Relaxed structures from a DFT study of S substituting for Rh at the coincidence interface of RhAl(110) with O-terminated α-quartz SiO2(0001)

They can include metastable forms and reference structures, such as a clean host or a free molecule. Learned potentials proposed many of the starting structures, and made any amorphous part.

A slab (Al61O72Rh60SSi30, net moment 1.9 μB), relaxed in r2SCAN with the first 38 atoms held:
224
Lattice="0 8.4245 0 -14.8926 0 0 0 0 36.87" pbc="T T F"
Si -5.125 2.963 15.341
Si -7.641 7.001 15.289
Si -2.621 7.114 15.312
Si -10.2 2.523 15.372
Si -0.187 2.791 15.373
Si -12.622 6.789 15.406
O -1.437 8.027 15.895
O -3.936 3.695 16.121
O -11.61 2.44 16.175
O -14.025 6.661 16.205
O -8.972 6.839 16.205
O -6.437 7.47 16.239
O -1.427 2.673 16.416
O -6.325 2.757 16.416
O -9.073 2.814 16.507
O -14.063 3.468 16.507
O -3.625 6.866 16.564
O -11.574 7.216 16.624
Al -0.347 7.653 17.193
Al -12.498 3.417 17.413
Al -9.851 7.687 17.483
Al -3.614 3.521 17.828
Al -6.742 3.625 17.899
Al -0.682 3.595 17.859
Al -6.664 7.776 17.946
Al -9.608 3.59 18.023
Al -3.731 7.873 18.018
Rh -2.101 1.332 18.122
Al -12.581 7.77 18.12
Rh -14.122 1.272 18.214
Rh -8.294 1.284 18.189
Rh -11.154 1.368 18.217
Rh -5.258 1.433 18.183
Rh -11.219 5.459 18.215
Rh -14.065 5.607 18.196
Rh -8.239 5.644 18.19
Rh -5.18 5.597 18.221
Rh -2.212 5.625 18.195
O -2.747 1.034 6.499
O -8.439 1.5 6.645
O -6.138 5.407 6.628
O -11.155 5.582 6.606
O -4.1 1.058 6.682
O -13.622 1.514 6.815
O -1.946 4.704 6.779
O -10.155 6.411 7.566
O -5.235 6.353 7.573
O -12.613 2.354 7.749
O -7.538 2.225 7.77
Si -8.527 0.998 8.18
Si -3.43 1.28 8.244
Si -6.111 5.149 8.223
Si -11.076 5.22 8.18
Si -2.046 4.265 8.332
Si -13.467 1.125 8.382
O -2.78 2.787 8.406
O -10.401 3.882 8.716
O -7.963 8.017 8.658
O -12.765 8.186 8.821
O -2.748 8.322 8.808
O -5.372 3.91 8.884
O -9.789 1.352 9.118
O -0.625 3.974 9.095
O -2.643 5.586 9.11
O -4.756 1.388 9.219
O -7.347 5.527 9.182
O -12.266 5.625 9.189
O -14.659 1.447 9.414
Si -10.301 2.716 9.815
Si -7.879 6.906 9.822
Si -2.875 7.042 9.808
Si -12.751 6.987 9.907
Si -5.294 2.707 9.957
Si -0.334 2.79 10.139
O -11.739 2.403 10.496
O -9.328 6.582 10.475
O -14.215 6.784 10.52
O -4.345 6.966 10.496
O -6.758 2.419 10.594
O -1.681 2.394 10.929
O -9.271 3.176 10.969
O -1.809 7.322 11.014
O -6.888 7.451 10.975
O -4.261 3.161 11.121
O -11.751 7.338 11.13
O -14.118 3.274 11.21
Si -5.422 7.315 11.645
Si -12.656 2.884 11.743
Si -7.829 2.985 11.664
Si -10.26 7.104 11.69
Si -0.361 7.159 11.69
Si -2.863 2.931 11.886
O -9.69 0.086 12.223
O -7.355 4.411 12.238
O -5.078 0.289 12.392
O -12.023 4.199 12.416
O -14.749 0.049 12.515
O -2.446 4.347 12.542
O -12.724 1.697 12.839
O -0.383 5.969 12.782
O -5.463 6.131 12.752
O -7.979 1.951 12.9
O -10.268 6.045 12.926
O -3.006 1.81 13.03
Si -8.834 0.704 13.44
Si -6.4 4.995 13.406
Si -13.699 0.651 13.589
Si -4.081 0.746 13.585
Si -11.13 4.847 13.581
Si -1.36 4.96 13.558
O -5.506 3.806 14.016
O -0.426 3.775 14.144
O -3.324 7.839 14.069
O -7.843 8.045 14.074
O -10.203 3.737 14.288
O -12.768 7.931 14.273
O -9.878 1.15 14.603
O -7.311 5.573 14.606
O -12.121 5.423 14.739
O -14.468 1.421 14.796
O -4.811 1.446 14.835
O -2.077 5.683 14.799
Al -0.719 1.442 20.141
Al -6.708 1.46 20.13
Al -3.684 1.47 20.079
Rh -2.199 3.542 20.119
Rh -14.127 3.569 20.135
Al -6.683 5.683 20.123
Al -3.69 5.668 20.149
Al -0.728 5.675 20.113
Al -12.638 1.464 20.166
Al -9.66 1.45 20.168
Rh -11.142 3.547 20.186
Rh -8.149 3.576 20.156
Rh -5.185 3.57 20.158
Al -12.632 5.652 20.189
Al -9.666 5.679 20.159
Rh -14.134 7.744 20.193
Rh -11.119 7.769 20.186
Rh -8.163 7.78 20.185
Rh -5.187 7.795 20.161
Rh -2.22 7.799 20.173
Al -12.637 3.565 22.225
Al -9.662 3.572 22.225
Al -6.662 3.574 22.224
Al -3.695 3.566 22.206
Al -0.711 3.567 22.196
Al -12.634 7.779 22.223
Al -9.64 7.782 22.249
Al -6.684 7.788 22.222
Al -3.688 7.791 22.213
Al -0.727 7.779 22.231
Rh -14.123 1.459 22.258
Rh -11.143 1.463 22.285
Rh -8.166 1.484 22.27
Rh -5.184 1.465 22.25
Rh -2.21 1.478 22.261
Rh -14.128 5.675 22.276
Rh -11.141 5.68 22.279
Rh -8.16 5.674 22.271
Rh -5.186 5.69 22.262
Rh -2.206 5.668 22.253
Al -6.674 1.474 24.348
Al -0.717 1.472 24.347
Rh -14.118 3.576 24.338
Rh -8.169 3.582 24.347
Rh -5.186 3.577 24.341
Rh -2.205 3.577 24.34
Al -3.696 5.681 24.344
Rh -5.185 7.793 24.35
Rh -2.211 7.789 24.347
Al -12.633 1.471 24.362
Al -9.655 1.475 24.366
Al -3.699 1.475 24.351
Rh -11.144 3.582 24.355
Al -12.634 5.686 24.359
Al -9.652 5.687 24.362
Al -6.678 5.688 24.352
Al -0.717 5.683 24.351
Rh -14.125 7.795 24.352
Rh -11.144 7.793 24.355
Rh -8.16 7.799 24.354
Rh -14.117 1.477 26.421
Rh -11.144 1.479 26.424
Rh -8.169 1.477 26.423
Rh -5.203 1.484 26.421
Rh -2.19 1.482 26.419
Rh -14.122 5.692 26.416
Rh -11.144 5.69 26.418
Rh -8.164 5.695 26.419
Rh -5.188 5.675 26.42
Rh -2.205 5.675 26.42
Al -12.633 3.584 26.486
Al -9.655 3.585 26.489
Al -6.704 3.583 26.464
Al -3.696 3.572 26.464
Al -0.69 3.581 26.462
Al -12.633 7.796 26.487
Al -9.655 7.797 26.488
Al -6.677 7.796 26.495
Al -3.698 7.804 26.473
Al -0.717 7.794 26.491
Rh -14.13 3.591 28.483
Rh -11.145 3.587 28.48
Rh -8.159 3.589 28.484
Rh -5.201 3.588 28.526
Rh -2.195 3.588 28.524
Al -3.696 5.699 28.488
Rh -14.126 7.796 28.482
Rh -11.145 7.8 28.476
Rh -8.161 7.795 28.486
Rh -5.141 7.883 28.529
Rh -2.254 7.883 28.527
Al -12.633 1.487 28.632
Al -9.656 1.486 28.63
Al -3.696 1.519 28.554
Al -12.627 5.689 28.624
Al -9.661 5.689 28.624
Al -6.677 5.71 28.624
Al -0.719 5.71 28.622
Al -6.691 1.477 28.662
Al -0.703 1.476 28.66
S -3.698 7.063 30.311
Al -3.698 3.84 30.367
